Relaxed structures: I4/mcm Mo5Si3(110) on P63/mmc BN(0001)

2 cells of Mo5Si3(110) on 12 of BN(0001), with [001] along [11-20]; the film is strained by +2.3% and −4.6% in the plane and +1.4% along its normal. The learned potential PET-MAD placed the film on the substrate, for up to three pairs of terminations. DFT then relaxed up to 6 Å on each side of the interface, with the rest of the substrate held and the rest of the film rigid, and the same atoms of each slab alone.

The interface (72 B, 40 Mo, 72 N and 24 Si atoms), relaxed in r2SCAN+rVV10:
208
Lattice="-5.0046 0 0 0 -13.0023 0 0 0 46.08" pbc="T T F"
N -3.737 -12.28 6.707
N -1.235 -12.28 6.707
B -4.988 -11.557 6.708
B -2.486 -11.557 6.708
N -4.988 -10.113 6.707
N -2.486 -10.113 6.707
B -3.737 -9.39 6.708
B -1.234 -9.39 6.708
N -3.737 -7.946 6.707
N -1.235 -7.946 6.707
B -4.988 -7.223 6.708
B -2.486 -7.223 6.708
N -4.988 -5.779 6.707
N -2.486 -5.779 6.707
B -3.737 -5.056 6.708
B -1.234 -5.056 6.708
N -3.737 -3.611 6.707
N -1.235 -3.611 6.707
B -4.988 -2.889 6.708
B -2.486 -2.889 6.708
N -4.988 -1.444 6.707
N -2.486 -1.444 6.707
B -3.737 -0.722 6.708
B -1.234 -0.722 6.708
B -3.763 -12.289 10.031
B -1.261 -12.289 10.031
N -2.512 -11.567 10.031
N -0.01 -11.567 10.031
B -2.512 -10.122 10.031
B -0.01 -10.122 10.031
N -3.763 -9.4 10.031
N -1.261 -9.4 10.031
B -3.763 -7.955 10.031
B -1.261 -7.955 10.031
N -2.512 -7.233 10.031
N -0.01 -7.233 10.031
B -2.512 -5.788 10.031
B -0.01 -5.788 10.031
N -3.763 -5.066 10.031
N -1.261 -5.066 10.031
B -3.763 -3.621 10.031
B -1.261 -3.621 10.031
N -2.512 -2.898 10.031
N -0.01 -2.898 10.031
B -2.512 -1.454 10.031
B -0.01 -1.454 10.031
N -3.763 -0.732 10.031
N -1.261 -0.732 10.031
N -3.753 -12.28 13.399
N -1.251 -12.28 13.399
B -2.502 -11.558 13.399
B 0 -11.558 13.399
N -2.502 -10.113 13.399
N 0 -10.113 13.399
B -3.753 -9.39 13.399
B -1.251 -9.39 13.399
N -3.753 -7.946 13.399
N -1.251 -7.946 13.399
B -2.502 -7.223 13.399
B 0 -7.223 13.399
N -2.502 -5.779 13.399
N 0 -5.779 13.399
B -3.753 -5.056 13.399
B -1.251 -5.056 13.399
N -3.753 -3.612 13.399
N -1.251 -3.612 13.399
B -2.502 -2.889 13.399
B 0 -2.889 13.399
N -2.502 -1.445 13.399
N 0 -1.445 13.399
B -3.753 -0.722 13.399
B -1.251 -0.722 13.399
B -3.753 -12.28 16.635
B -1.251 -12.28 16.635
N -2.502 -11.558 16.635
N 0 -11.558 16.635
B -2.502 -10.113 16.635
B 0 -10.113 16.635
N -3.753 -9.39 16.635
N -1.251 -9.39 16.635
B -3.753 -7.946 16.635
B -1.251 -7.946 16.635
N -2.502 -7.223 16.635
N 0 -7.223 16.635
B -2.502 -5.779 16.635
B 0 -5.779 16.635
N -3.753 -5.056 16.635
N -1.251 -5.056 16.635
B -3.753 -3.612 16.635
B -1.251 -3.612 16.635
N -2.502 -2.889 16.635
N 0 -2.889 16.635
B -2.502 -1.445 16.635
B 0 -1.445 16.635
N -3.753 -0.722 16.635
N -1.251 -0.722 16.635
N -3.734 -12.313 19.962
N -1.232 -12.313 19.962
B -4.985 -11.591 19.963
B -2.483 -11.591 19.963
N -4.985 -10.146 19.963
N -2.483 -10.146 19.964
B -3.734 -9.424 19.963
B -1.232 -9.424 19.964
N -3.734 -7.979 19.962
N -1.232 -7.979 19.962
B -4.985 -7.257 19.962
B -2.483 -7.257 19.962
N -4.985 -5.813 19.961
N -2.483 -5.812 19.961
B -3.735 -5.089 19.962
B -1.232 -5.09 19.962
N -3.734 -3.645 19.962
N -1.231 -3.645 19.961
B -4.985 -2.922 19.962
B -2.483 -2.923 19.962
N -4.985 -1.477 19.961
N -2.483 -1.478 19.961
B -3.734 -0.756 19.961
B -1.232 -0.755 19.962
N -1.226 -5.121 23.25
B -3.727 -12.343 23.269
B -1.224 -12.345 23.262
N -4.978 -11.621 23.26
N -2.475 -11.622 23.277
B -4.978 -10.176 23.286
B -2.476 -10.176 23.293
N -3.727 -9.454 23.295
N -1.225 -9.455 23.293
B -3.729 -8.011 23.281
B -1.225 -8.011 23.277
N -4.979 -7.288 23.257
N -2.477 -7.288 23.275
B -4.98 -5.843 23.258
B -2.476 -5.842 23.265
N -3.728 -5.122 23.272
B -3.728 -3.676 23.288
B -1.226 -3.676 23.279
N -4.979 -2.954 23.286
N -2.477 -2.954 23.289
B -4.979 -1.511 23.276
B -2.476 -1.51 23.279
N -3.728 -0.786 23.277
N -1.225 -0.787 23.257
Si -3.034 -12.783 26.663
Si -0.531 -12.784 26.666
Si -3.033 -6.282 26.663
Si -0.529 -6.283 26.666
Si -1.781 -9.534 27.572
Si -4.284 -3.033 27.572
Mo -4.284 -10.826 27.665
Mo -4.282 -8.241 27.665
Mo -1.782 -4.325 27.665
Mo -1.783 -1.739 27.663
Mo -1.782 -11.803 28.687
Mo -1.782 -7.264 28.686
Mo -4.284 -5.302 28.687
Mo -4.284 -0.763 28.687
Si -4.284 -11.709 30.029
Mo -3.005 -9.534 30.005
Mo -0.559 -9.534 30.005
Si -4.284 -7.358 30.029
Si -1.782 -5.208 30.029
Mo -3.061 -3.032 30.005
Mo -0.502 -3.033 30.005
Si -1.781 -0.857 30.029
Mo -1.782 -11.846 31.428
Mo -1.781 -7.222 31.428
Mo -4.284 -5.345 31.428
Mo -4.284 -0.721 31.428
Si -1.781 -9.533 32.31
Si -4.284 -3.032 32.31
Mo -4.284 -10.822 32.434
Mo -4.283 -8.246 32.434
Mo -1.782 -4.321 32.434
Mo -1.781 -1.745 32.434
Si -3.033 -12.784 33.466
Si -0.531 -12.785 33.467
Si -3.033 -6.284 33.467
Si -0.531 -6.283 33.466
Mo -1.78 -10.823 34.498
Mo -1.779 -8.245 34.498
Mo -4.283 -4.322 34.498
Mo -4.281 -1.743 34.498
Si -4.284 -9.533 34.591
Si -1.782 -3.031 34.591
Mo -4.283 -11.834 35.512
Mo -4.282 -7.23 35.512
Mo -1.781 -5.333 35.512
Mo -1.78 -0.729 35.512
Si -1.781 -11.725 36.864
Mo -3.059 -9.531 36.905
Mo -0.502 -9.534 36.905
Si -1.776 -7.339 36.864
Si -4.283 -5.224 36.864
Mo -3.004 -3.033 36.905
Mo -0.556 -3.03 36.905
Si -4.279 -0.838 36.864
Mo -4.28 -11.837 38.293
Mo -4.281 -7.225 38.294
Mo -1.778 -5.336 38.293
Mo -1.779 -0.724 38.294
Mo -1.782 -10.761 39.115
Mo -1.778 -8.3 39.112
Mo -4.284 -4.26 39.115
Mo -4.28 -1.799 39.112
Si -4.279 -9.534 39.329
Si -1.777 -3.033 39.329

The strained slab of I4/mcm Mo5Si3(110) alone (40 Mo and 24 Si atoms), relaxed in r2SCAN+rVV10:
64
Lattice="-5.0046 0 0 0 -13.0023 0 0 0 25.92" pbc="T T F"
Si -3.03 -12.786 6.666
Si -0.528 -12.786 6.666
Si -3.03 -6.285 6.666
Si -0.528 -6.285 6.666
Si -1.779 -9.537 7.586
Si -4.281 -3.035 7.586
Mo -4.281 -10.831 7.679
Mo -4.281 -8.241 7.678
Mo -1.779 -4.33 7.679
Mo -1.779 -1.74 7.678
Mo -1.779 -11.807 8.694
Mo -1.779 -7.265 8.694
Mo -4.281 -5.306 8.694
Mo -4.281 -0.764 8.694
Si -4.282 -11.712 10.04
Mo -3.002 -9.537 10.016
Mo -0.556 -9.536 10.016
Si -4.281 -7.361 10.04
Si -1.78 -5.211 10.04
Mo -3.058 -3.035 10.016
Mo -0.5 -3.035 10.016
Si -1.778 -0.86 10.04
Mo -1.779 -11.848 11.437
Mo -1.779 -7.224 11.437
Mo -4.281 -5.347 11.437
Mo -4.281 -0.723 11.437
Si -1.779 -9.536 12.32
Si -4.281 -3.035 12.32
Mo -4.282 -10.825 12.444
Mo -4.28 -8.249 12.444
Mo -1.779 -4.324 12.444
Mo -1.778 -1.748 12.444
Si -3.03 -12.787 13.477
Si -0.528 -12.788 13.478
Si -3.03 -6.286 13.478
Si -0.528 -6.286 13.477
Mo -1.778 -10.825 14.509
Mo -1.776 -8.247 14.508
Mo -4.28 -4.324 14.509
Mo -4.278 -1.746 14.508
Si -4.281 -9.535 14.601
Si -1.779 -3.034 14.601
Mo -4.28 -11.837 15.523
Mo -4.28 -7.233 15.523
Mo -1.778 -5.336 15.523
Mo -1.777 -0.732 15.523
Si -1.778 -11.727 16.875
Mo -3.056 -9.533 16.916
Mo -0.5 -9.537 16.915
Si -1.774 -7.341 16.875
Si -4.28 -5.226 16.875
Mo -3.002 -3.036 16.915
Mo -0.554 -3.032 16.916
Si -4.276 -0.84 16.875
Mo -4.278 -11.84 18.304
Mo -4.279 -7.228 18.305
Mo -1.775 -5.339 18.304
Mo -1.776 -0.727 18.305
Mo -1.78 -10.764 19.126
Mo -1.775 -8.303 19.123
Mo -4.282 -4.262 19.126
Mo -4.278 -1.802 19.123
Si -4.276 -9.537 19.34
Si -1.774 -3.035 19.34

The interface (72 B, 40 Mo, 72 N and 24 Si atoms), relaxed in r2SCAN+rVV10:
208
Lattice="-5.0046 0 0 0 -13.0023 0 0 0 46.08" pbc="T T F"
N -3.737 -12.28 6.5
N -1.235 -12.28 6.5
B -4.988 -11.557 6.501
B -2.486 -11.557 6.501
N -4.988 -10.113 6.5
N -2.486 -10.113 6.5
B -3.737 -9.39 6.501
B -1.234 -9.39 6.501
N -3.737 -7.946 6.5
N -1.235 -7.946 6.5
B -4.988 -7.223 6.501
B -2.486 -7.223 6.501
N -4.988 -5.779 6.5
N -2.486 -5.779 6.5
B -3.737 -5.056 6.501
B -1.234 -5.056 6.501
N -3.737 -3.611 6.5
N -1.235 -3.611 6.5
B -4.988 -2.889 6.501
B -2.486 -2.889 6.501
N -4.988 -1.444 6.5
N -2.486 -1.444 6.5
B -3.737 -0.722 6.501
B -1.234 -0.722 6.501
B -3.763 -12.289 9.824
B -1.261 -12.289 9.824
N -2.512 -11.567 9.824
N -0.01 -11.567 9.824
B -2.512 -10.122 9.824
B -0.01 -10.122 9.824
N -3.763 -9.4 9.824
N -1.261 -9.4 9.824
B -3.763 -7.955 9.824
B -1.261 -7.955 9.824
N -2.512 -7.233 9.824
N -0.01 -7.233 9.824
B -2.512 -5.788 9.824
B -0.01 -5.788 9.824
N -3.763 -5.066 9.824
N -1.261 -5.066 9.824
B -3.763 -3.621 9.824
B -1.261 -3.621 9.824
N -2.512 -2.898 9.824
N -0.01 -2.898 9.824
B -2.512 -1.454 9.824
B -0.01 -1.454 9.824
N -3.763 -0.732 9.824
N -1.261 -0.732 9.824
N -3.753 -12.28 13.192
N -1.251 -12.28 13.192
B -2.502 -11.558 13.192
B 0 -11.558 13.192
N -2.502 -10.113 13.192
N 0 -10.113 13.192
B -3.753 -9.39 13.192
B -1.251 -9.39 13.192
N -3.753 -7.946 13.192
N -1.251 -7.946 13.192
B -2.502 -7.223 13.192
B 0 -7.223 13.192
N -2.502 -5.779 13.192
N 0 -5.779 13.192
B -3.753 -5.056 13.192
B -1.251 -5.056 13.192
N -3.753 -3.612 13.192
N -1.251 -3.612 13.192
B -2.502 -2.889 13.192
B 0 -2.889 13.192
N -2.502 -1.445 13.192
N 0 -1.445 13.192
B -3.753 -0.722 13.192
B -1.251 -0.722 13.192
B -3.753 -12.28 16.428
B -1.251 -12.28 16.428
N -2.502 -11.558 16.428
N 0 -11.558 16.428
B -2.502 -10.113 16.428
B 0 -10.113 16.428
N -3.753 -9.39 16.428
N -1.251 -9.39 16.428
B -3.753 -7.946 16.428
B -1.251 -7.946 16.428
N -2.502 -7.223 16.428
N 0 -7.223 16.428
B -2.502 -5.779 16.428
B 0 -5.779 16.428
N -3.753 -5.056 16.428
N -1.251 -5.056 16.428
B -3.753 -3.612 16.428
B -1.251 -3.612 16.428
N -2.502 -2.889 16.428
N 0 -2.889 16.428
B -2.502 -1.445 16.428
B 0 -1.445 16.428
N -3.753 -0.722 16.428
N -1.251 -0.722 16.428
N -3.754 -12.284 19.744
N -1.252 -12.284 19.744
B -2.503 -11.562 19.745
B -0.001 -11.562 19.745
N -2.503 -10.117 19.747
N -0.001 -10.117 19.747
B -3.754 -9.395 19.748
B -1.252 -9.395 19.748
N -3.754 -7.95 19.75
B -2.503 -7.227 19.75
B -0.001 -7.227 19.75
N -2.503 -5.783 19.749
N -0.001 -5.783 19.748
B -3.754 -5.06 19.746
B -1.252 -5.061 19.746
N -3.754 -3.616 19.742
N -1.252 -3.616 19.742
B -2.503 -2.893 19.742
B -0.001 -2.893 19.742
N -2.503 -1.449 19.741
N -0.001 -1.449 19.741
B -3.754 -0.726 19.742
B -1.252 -0.726 19.742
N -1.252 -7.95 19.75
B -2.51 -10.123 23.042
B -0.012 -10.123 23.039
N -3.763 -9.399 23.023
N -1.262 -9.399 23.041
B -3.764 -3.62 23.034
B -1.259 -3.621 23.026
N -2.512 -2.897 23.006
N -0.009 -2.898 23.017
B -2.512 -1.451 23.031
B -0.009 -1.453 23.038
N -1.261 -0.731 23.043
B -3.764 -12.288 23.06
B -1.262 -12.289 23.059
N -2.513 -11.566 23.059
N -0.011 -11.566 23.052
B -3.763 -7.952 23.057
B -1.261 -7.954 23.066
N -2.512 -7.231 23.077
N -0.01 -7.232 23.071
B -2.511 -5.786 23.077
B -0.009 -5.787 23.074
N -3.762 -5.064 23.071
N -1.26 -5.065 23.057
N -3.763 -0.73 23.051
Si -4.199 -9.352 26.108
Si -1.704 -2.853 26.108
Si -2.95 -12.604 26.958
Si -0.449 -6.102 26.96
Mo -0.447 -11.281 27.129
Mo -2.948 -7.425 27.131
Mo -2.955 -4.781 27.134
Mo -0.449 -0.924 27.13
Mo -2.836 -10.282 27.98
Mo -0.561 -8.423 27.982
Mo -0.339 -3.781 27.984
Mo -3.067 -1.923 27.981
Mo -4.175 -12.605 29.384
Mo -1.728 -12.602 29.384
Si -0.402 -10.42 29.431
Si -3.001 -8.286 29.431
Mo -4.23 -6.1 29.385
Mo -1.673 -6.105 29.385
Si -2.902 -3.918 29.432
Si -0.497 -1.784 29.431
Mo -2.95 -10.305 30.779
Mo -0.45 -8.4 30.779
Mo -0.448 -3.804 30.779
Mo -2.953 -1.898 30.779
Si -2.951 -12.603 31.689
Si -0.449 -6.102 31.689
Mo -0.448 -11.315 31.808
Mo -2.952 -7.39 31.809
Mo -2.951 -4.814 31.808
Mo -0.45 -0.889 31.809
Si -4.203 -9.353 32.842
Si -1.701 -9.352 32.841
Si -4.203 -2.851 32.841
Si -1.701 -2.852 32.842
Mo -2.951 -11.314 33.875
Mo -0.45 -7.391 33.874
Mo -0.449 -4.813 33.875
Mo -2.952 -0.89 33.874
Si -0.449 -12.603 33.998
Si -2.951 -6.101 33.998
Mo -0.45 -10.298 34.883
Mo -2.951 -8.404 34.883
Mo -2.953 -3.797 34.883
Mo -0.448 -1.903 34.883
Mo -4.226 -12.607 36.283
Mo -1.681 -12.6 36.282
Si -2.915 -10.409 36.257
Si -0.486 -8.294 36.258
Mo -4.183 -6.099 36.282
Mo -1.724 -6.106 36.283
Si -0.412 -3.908 36.257
Si -2.988 -1.793 36.258
Mo -0.343 -10.303 37.69
Mo -3.057 -8.402 37.693
Mo -2.845 -3.801 37.69
Mo -0.554 -1.901 37.693
Mo -2.933 -11.295 38.585
Mo -0.45 -7.4 38.586
Mo -0.43 -4.794 38.585
Mo -2.952 -0.899 38.586
Si -0.439 -12.603 38.688
Si -2.941 -6.102 38.688
Si -1.693 -9.348 39.584
Si -4.196 -2.847 39.584

The strained slab of I4/mcm Mo5Si3(110) alone (40 Mo and 24 Si atoms), relaxed in r2SCAN+rVV10:
64
Lattice="-5.0046 0 0 0 -13.0023 0 0 0 26.88" pbc="T T F"
Si -4.205 -9.351 6.667
Si -1.702 -2.85 6.667
Si -2.951 -12.602 7.562
Si -0.449 -6.101 7.562
Mo -0.453 -11.273 7.727
Mo -2.951 -7.431 7.727
Mo -2.955 -4.772 7.727
Mo -0.449 -0.929 7.727
Mo -2.845 -10.274 8.57
Mo -0.559 -8.428 8.57
Mo -0.342 -3.773 8.57
Mo -3.062 -1.927 8.57
Mo -4.176 -12.607 9.979
Mo -1.73 -12.597 9.979
Si -0.399 -10.42 10.026
Si -3.004 -8.283 10.026
Mo -4.232 -6.096 9.979
Mo -1.674 -6.106 9.979
Si -2.901 -3.918 10.026
Si -0.502 -1.782 10.026
Mo -2.951 -10.304 11.37
Mo -0.452 -8.399 11.371
Mo -0.449 -3.803 11.37
Mo -2.954 -1.898 11.371
Si -2.953 -12.602 12.284
Si -0.45 -6.101 12.284
Mo -0.45 -11.314 12.404
Mo -2.954 -7.389 12.404
Mo -2.952 -4.813 12.404
Mo -0.451 -0.888 12.404
Si -4.204 -9.352 13.437
Si -1.702 -9.351 13.436
Si -4.204 -2.85 13.436
Si -1.702 -2.851 13.437
Mo -2.952 -11.313 14.47
Mo -0.451 -7.39 14.47
Mo -0.45 -4.812 14.47
Mo -2.953 -0.889 14.47
Si -0.45 -12.602 14.594
Si -2.952 -6.1 14.594
Mo -0.452 -10.297 15.478
Mo -2.952 -8.403 15.478
Mo -2.954 -3.796 15.478
Mo -0.45 -1.902 15.478
Mo -4.228 -12.606 16.878
Mo -1.682 -12.599 16.878
Si -2.916 -10.408 16.853
Si -0.487 -8.293 16.854
Mo -4.184 -6.098 16.878
Mo -1.725 -6.105 16.878
Si -0.414 -3.907 16.853
Si -2.99 -1.792 16.854
Mo -0.345 -10.302 18.285
Mo -3.058 -8.401 18.288
Mo -2.847 -3.8 18.285
Mo -0.556 -1.9 18.288
Mo -2.934 -11.294 19.18
Mo -0.451 -7.399 19.181
Mo -0.432 -4.793 19.18
Mo -2.953 -0.898 19.181
Si -0.44 -12.602 19.283
Si -2.942 -6.101 19.283
Si -1.695 -9.347 20.179
Si -4.197 -2.846 20.179

The interface (72 B, 40 Mo, 72 N and 24 Si atoms), relaxed in r2SCAN+rVV10:
208
Lattice="-5.0046 0 0 0 -13.0023 0 0 0 46.08" pbc="T T F"
N -3.737 -12.28 6.737
N -1.235 -12.28 6.737
B -4.988 -11.557 6.738
B -2.486 -11.557 6.738
N -4.988 -10.113 6.737
N -2.486 -10.113 6.737
B -3.737 -9.39 6.738
B -1.234 -9.39 6.738
N -3.737 -7.946 6.737
N -1.235 -7.946 6.737
B -4.988 -7.223 6.738
B -2.486 -7.223 6.738
N -4.988 -5.779 6.737
N -2.486 -5.779 6.737
B -3.737 -5.056 6.738
B -1.234 -5.056 6.738
N -3.737 -3.611 6.737
N -1.235 -3.611 6.737
B -4.988 -2.889 6.738
B -2.486 -2.889 6.738
N -4.988 -1.444 6.737
N -2.486 -1.444 6.737
B -3.737 -0.722 6.738
B -1.234 -0.722 6.738
B -3.763 -12.289 10.06
B -1.261 -12.289 10.06
N -2.512 -11.567 10.06
N -0.01 -11.567 10.06
B -2.512 -10.122 10.06
B -0.01 -10.122 10.06
N -3.763 -9.4 10.06
N -1.261 -9.4 10.06
B -3.763 -7.955 10.06
B -1.261 -7.955 10.06
N -2.512 -7.233 10.06
N -0.01 -7.233 10.06
B -2.512 -5.788 10.06
B -0.01 -5.788 10.06
N -3.763 -5.066 10.06
N -1.261 -5.066 10.06
B -3.763 -3.621 10.06
B -1.261 -3.621 10.06
N -2.512 -2.898 10.06
N -0.01 -2.898 10.06
B -2.512 -1.454 10.06
B -0.01 -1.454 10.06
N -3.763 -0.732 10.06
N -1.261 -0.732 10.06
N -3.753 -12.28 13.429
N -1.251 -12.28 13.429
B -2.502 -11.558 13.429
B 0 -11.558 13.429
N -2.502 -10.113 13.429
N 0 -10.113 13.429
B -3.753 -9.39 13.429
B -1.251 -9.39 13.429
N -3.753 -7.946 13.429
N -1.251 -7.946 13.429
B -2.502 -7.223 13.429
B 0 -7.223 13.429
N -2.502 -5.779 13.429
N 0 -5.779 13.429
B -3.753 -5.056 13.429
B -1.251 -5.056 13.429
N -3.753 -3.612 13.429
N -1.251 -3.612 13.429
B -2.502 -2.889 13.429
B 0 -2.889 13.429
N -2.502 -1.445 13.429
N 0 -1.445 13.429
B -3.753 -0.722 13.429
B -1.251 -0.722 13.429
B -3.753 -12.28 16.665
B -1.251 -12.28 16.665
N -2.502 -11.558 16.665
N 0 -11.558 16.665
B -2.502 -10.113 16.665
B 0 -10.113 16.665
N -3.753 -9.39 16.665
N -1.251 -9.39 16.665
B -3.753 -7.946 16.665
B -1.251 -7.946 16.665
N -2.502 -7.223 16.665
N 0 -7.223 16.665
B -2.502 -5.779 16.665
B 0 -5.779 16.665
N -3.753 -5.056 16.665
N -1.251 -5.056 16.665
B -3.753 -3.612 16.665
B -1.251 -3.612 16.665
N -2.502 -2.889 16.665
N 0 -2.889 16.665
B -2.502 -1.445 16.665
B 0 -1.445 16.665
N -3.753 -0.722 16.665
N -1.251 -0.722 16.665
N -3.737 -12.293 19.975
N -1.235 -12.293 19.976
B -4.988 -11.57 19.973
B -2.486 -11.57 19.973
N -4.989 -10.126 19.969
N -2.487 -10.126 19.968
B -3.738 -9.403 19.969
B -1.236 -9.403 19.969
N -3.738 -7.959 19.97
N -1.236 -7.958 19.969
B -4.989 -7.236 19.973
B -2.487 -7.236 19.973
N -4.989 -5.792 19.978
N -2.487 -5.792 19.978
B -3.738 -5.069 19.979
B -1.236 -5.069 19.98
N -3.738 -3.625 19.984
N -1.236 -3.624 19.983
B -4.989 -2.902 19.984
B -2.487 -2.902 19.984
N -4.989 -1.458 19.983
N -2.486 -1.457 19.983
B -3.737 -0.735 19.981
B -1.235 -0.735 19.98
B -3.728 -12.307 23.277
B -1.226 -12.307 23.296
N -4.981 -11.584 23.281
N -2.477 -11.584 23.27
B -4.979 -10.138 23.271
B -2.477 -10.139 23.269
N -3.728 -9.418 23.259
N -1.225 -9.418 23.261
B -3.728 -7.974 23.255
B -1.224 -7.975 23.26
N -4.978 -7.251 23.252
N -2.476 -7.252 23.261
B -4.98 -5.808 23.298
B -2.473 -5.808 23.301
N -1.224 -5.084 23.277
B -3.727 -3.635 23.315
B -1.225 -3.64 23.296
N -4.978 -2.917 23.289
N -2.476 -2.917 23.292
B -4.975 -1.474 23.292
B -2.479 -1.475 23.294
N -1.225 -0.753 23.32
N -3.727 -0.749 23.264
N -3.726 -5.083 23.35
Si -3.589 -12.806 26.576
Si -1.087 -6.303 26.578
Mo -1.084 -11.546 26.76
Mo -3.585 -7.558 26.76
Mo -3.592 -5.067 26.75
Mo -1.09 -1.037 26.753
Mo -3.586 -10.447 27.537
Mo -1.084 -8.662 27.535
Mo -1.09 -3.948 27.535
Mo -3.591 -2.156 27.536
Mo -4.812 -12.802 28.98
Mo -2.365 -12.804 28.979
Si -1.089 -10.623 29.019
Si -3.591 -8.485 29.018
Mo -4.867 -6.304 28.98
Mo -2.311 -6.306 28.98
Si -3.587 -4.124 29.008
Si -1.084 -1.982 29.009
Mo -3.589 -10.502 30.343
Mo -1.086 -8.605 30.342
Mo -1.087 -3.999 30.337
Mo -3.589 -2.106 30.337
Si -3.589 -12.806 31.273
Si -1.087 -6.302 31.274
Mo -1.086 -11.513 31.406
Mo -3.589 -7.594 31.406
Mo -3.589 -5.011 31.401
Mo -1.087 -1.094 31.401
Si -4.84 -9.554 32.419
Si -2.338 -9.553 32.418
Si -4.84 -3.052 32.418
Si -2.338 -3.053 32.419
Mo -3.588 -11.515 33.452
Mo -1.087 -7.592 33.452
Mo -1.086 -5.014 33.452
Mo -3.589 -1.091 33.452
Si -1.086 -12.804 33.576
Si -3.588 -6.302 33.576
Mo -1.086 -10.501 34.455
Mo -3.589 -8.605 34.455
Mo -3.588 -4 34.455
Mo -1.087 -2.103 34.455
Mo -4.853 -12.804 35.849
Mo -2.33 -12.805 35.847
Mo -4.832 -6.304 35.847
Mo -2.351 -6.302 35.849
Si -3.588 -10.608 35.858
Si -1.089 -8.496 35.858
Si -1.086 -4.107 35.858
Si -3.591 -1.995 35.858
Mo -1.088 -10.526 37.265
Mo -3.592 -8.58 37.266
Mo -3.59 -4.025 37.265
Mo -1.09 -2.079 37.266
Mo -3.592 -11.506 38.232
Mo -1.086 -7.597 38.231
Mo -1.09 -5.005 38.232
Mo -3.588 -1.096 38.231
Si -1.088 -12.804 38.276
Si -3.591 -6.302 38.276
Si -4.845 -9.55 39.315
Si -2.343 -9.552 39.308
Si -4.846 -3.051 39.308
Si -2.343 -3.049 39.315

The strained slab of I4/mcm Mo5Si3(110) alone (40 Mo and 24 Si atoms), relaxed in r2SCAN+rVV10:
64
Lattice="-5.0046 0 0 0 -13.0023 0 0 0 25.92" pbc="T T F"
Si -3.587 -12.802 6.559
Si -1.085 -6.301 6.56
Mo -1.085 -11.559 6.785
Mo -3.587 -7.545 6.785
Mo -3.587 -5.058 6.785
Mo -1.085 -1.044 6.785
Mo -3.587 -10.454 7.569
Mo -1.085 -8.649 7.569
Mo -1.085 -3.953 7.569
Mo -3.588 -2.147 7.569
Mo -4.81 -12.802 8.997
Mo -2.364 -12.802 8.997
Si -1.086 -10.618 9.04
Si -3.588 -8.484 9.04
Mo -4.867 -6.301 8.997
Mo -2.308 -6.301 8.997
Si -3.587 -4.117 9.04
Si -1.085 -1.983 9.04
Mo -3.587 -10.5 10.367
Mo -1.085 -8.603 10.367
Mo -1.085 -3.999 10.367
Mo -3.587 -2.102 10.367
Si -3.587 -12.802 11.296
Si -1.085 -6.301 11.296
Mo -1.085 -11.511 11.427
Mo -3.588 -7.592 11.428
Mo -3.587 -5.01 11.426
Mo -1.085 -1.091 11.427
Si -4.839 -9.552 12.444
Si -2.336 -9.552 12.443
Si -4.839 -3.05 12.443
Si -2.336 -3.051 12.444
Mo -3.587 -11.514 13.477
Mo -1.085 -7.59 13.477
Mo -1.084 -5.012 13.477
Mo -3.588 -1.089 13.477
Si -1.084 -12.802 13.601
Si -3.587 -6.301 13.601
Mo -1.084 -10.499 14.48
Mo -3.588 -8.603 14.48
Mo -3.587 -3.998 14.48
Mo -1.085 -2.102 14.48
Mo -4.851 -12.802 15.874
Mo -2.329 -12.803 15.872
Si -3.587 -10.607 15.883
Si -1.087 -8.494 15.883
Mo -4.831 -6.302 15.872
Mo -2.349 -6.301 15.874
Si -1.085 -4.106 15.883
Si -3.59 -1.993 15.883
Mo -1.087 -10.524 17.29
Mo -3.591 -8.578 17.291
Mo -3.589 -4.023 17.29
Mo -1.088 -2.077 17.291
Si -1.087 -12.802 18.301
Mo -3.591 -11.504 18.257
Mo -1.084 -7.595 18.256
Si -3.589 -6.301 18.301
Mo -1.089 -5.003 18.257
Mo -3.587 -1.094 18.256
Si -2.342 -9.55 19.333
Si -4.843 -9.548 19.34
Si -4.844 -3.049 19.333
Si -2.341 -3.047 19.34
